Relaxed crystal structures

BaW2O6 (C2/m), relaxed in r2SCAN+U:
{"group": "C2/m", "cell": {"a": 5.131, "b": 9.695, "c": 5.674, "beta": 92.83}, "sites": [["Ba", "2a", 0, 0, 0], ["W", "4h", 0, 0.3424, 0.5], ["O", "4i", 0.3948, 0, 0.697], ["O", "8j", 0.1922, 0.1902, 0.3121]]}

BaWO4 (P21/c), relaxed in r2SCAN+U:
{"group": "P2_1/n", "cell": {"a": 13.288, "b": 7.171, "c": 7.51, "beta": 94.3}, "sites": [["Ba", "4e", 0.1583, 0.655, 0.158], ["Ba", "4e", 0.1474, 0.9364, 0.6428], ["W", "4e", 0.0811, 0.1568, 0.0921], ["W", "4e", 0.083, 0.4457, 0.6581], ["O", "4e", 0.1133, 0.0229, 0.2895], ["O", "4e", 0.1712, 0.5859, 0.7931], ["O", "4e", 0.0537, 0.6348, 0.4758], ["O", "4e", 0.2054, 0.2485, 0.061], ["O", "4e", 0.0456, 0.2738, 0.8246], ["O", "4e", 0.1694, 0.3112, 0.5463], ["O", "4e", 0.0266, 0.3648, 0.1881], ["O", "4e", 0.0743, 0.9264, 0.9501]]}

Ba3WO6 (I4/m), relaxed in r2SCAN+U:
{"group": "I4/m", "cell": {"a": 13.677, "c": 8.894}, "sites": [["W", "2a", 0, 0, 0], ["W", "8h", 0.1955, 0.4077, 0], ["Ba", "2b", 0, 0, 0.5], ["Ba", "8h", 0.2601, 0.0906, 0], ["Ba", "4d", 0, 0.5, 0.25], ["Ba", "16i", 0.102, 0.2192, 0.2719], ["O", "4e", 0, 0, 0.2143], ["O", "8h", 0.0645, 0.1277, 0], ["O", "16i", 0.1986, 0.4046, 0.2186], ["O", "8h", 0.316, 0.4813, 0], ["O", "8h", 0.1341, 0.5354, 0], ["O", "8h", 0.0719, 0.3487, 0], ["O", "8h", 0.2663, 0.2842, 0]]}

Ba3WO6 (P-1), relaxed in r2SCAN+U:
{"group": "P-1", "cell": {"a": 8.766, "b": 10.649, "c": 10.723, "alpha": 79.62, "beta": 65.63, "gamma": 65.29}, "sites": [["Ba", "1a", 0, 0, 0], ["Ba", "2i", -0.0154, 0.1026, 0.3226], ["Ba", "2i", 0.1246, 0.3119, 0.8933], ["Ba", "2i", 0.2219, 0.3437, 0.1809], ["Ba", "2i", 0.254, 0.4956, 0.4966], ["Ba", "2i", 0.3374, 0.6673, 0.1054], ["Ba", "2i", 0.4023, 0.8253, 0.3448], ["Ba", "2i", 0.4514, 0.8973, 0.684], ["W", "1d", 0.5, 0, 0], ["W", "2i", 0.098, 0.2121, 0.6001], ["W", "2i", 0.3079, 0.5992, 0.7932], ["O", "2i", -0.004, 0.1293, 0.7749], ["O", "2i", 0.0474, 0.6103, 0.3158], ["O", "2i", 0.1289, 0.5641, 0.7607], ["O", "2i", 0.0916, 0.7855, 0.4482], ["O", "2i", 0.2022, 0.2915, 0.4297], ["O", "2i", 0.1223, 0.7736, 0.8775], ["O", "2i", 0.2379, 0.5163, 0.975], ["O", "2i", 0.2508, 0.0251, 0.5249], ["O", "2i", 0.2956, 0.1984, 0.6498], ["O", "2i", 0.3172, 0.9999, 0.9453], ["O", "2i", 0.3268, 0.0618, 0.1854], ["O", "2i", 0.3676, 0.6969, 0.6215], ["O", "2i", 0.4467, 0.1919, 0.939], ["O", "2i", 0.4904, 0.4293, 0.7102], ["O", "2i", 0.5137, 0.3703, 0.1648]]}

Ba3WO6 (P21/c), relaxed in r2SCAN+U:
{"group": "P2_1/c", "cell": {"a": 10.634, "b": 6.252, "c": 10.349, "beta": 108.47}, "sites": [["W", "2a", 0, 0, 0], ["W", "2d", 0.5, 0, 0.5], ["Ba", "4e", 0.1985, 0.0548, 0.7392], ["Ba", "4e", 0.3983, 0.9979, 0.1346], ["Ba", "4e", 0.1656, 0.947, 0.3884], ["O", "4e", 0.1454, 0.185, -0.0012], ["O", "4e", 0.0012, 0.1282, 0.1709], ["O", "4e", 0.132, 0.7924, 0.0968], ["O", "4e", 0.6063, -0.0197, 0.3813], ["O", "4e", 0.6041, 0.2476, 0.5913], ["O", "4e", 0.6187, 0.8121, 0.6299]]}

Ba3WO6 (C2/c), relaxed in r2SCAN+U:
{"group": "C2/c", "cell": {"a": 20.416, "b": 6.274, "c": 10.375, "beta": 100.75}, "sites": [["W", "4c", 0.25, 0.25, 0], ["W", "4e", 0, 0.271, 0.25], ["Ba", "8f", 0.3529, 0.3013, 0.3563], ["Ba", "8f", 0.447, 0.2286, 0.0595], ["Ba", "8f", 0.3299, 0.204, 0.6887], ["O", "8f", 0.327, 0.4223, 0.0728], ["O", "8f", 0.2501, 0.378, 0.8301], ["O", "8f", 0.311, 0.0309, 0.9651], ["O", "8f", 0.4464, 0.217, 0.577], ["O", "8f", 0.4423, -0.0028, 0.7968], ["O", "8f", 0.445, 0.4339, 0.8128]]}

Ba3WO6 (I41/a), relaxed in r2SCAN+U:
{"group": "I4_1/a", "origin": 2, "cell": {"a": 12.432, "c": 16.842}, "sites": [["W", "8c", 0, 0, 0], ["W", "8d", 0, 0, 0.5], ["Ba", "4a", 0, 0.25, 0.125], ["Ba", "4b", 0, 0.25, 0.625], ["Ba", "8e", 0, 0.25, 0.8689], ["Ba", "16f", 0.7385, 0.9614, 0.1151], ["Ba", "16f", 0.0233, 0.018, 0.2265], ["O", "16f", 0.0881, 0.1288, -0.0109], ["O", "16f", 0.9166, 0.0688, 0.0831], ["O", "16f", 0.9049, 0.0606, 0.9218], ["O", "16f", 0.1011, 0.1164, 0.5036], ["O", "16f", 0.8832, 0.1046, 0.4866], ["O", "16f", -0.0127, 0.0122, 0.6136]]}
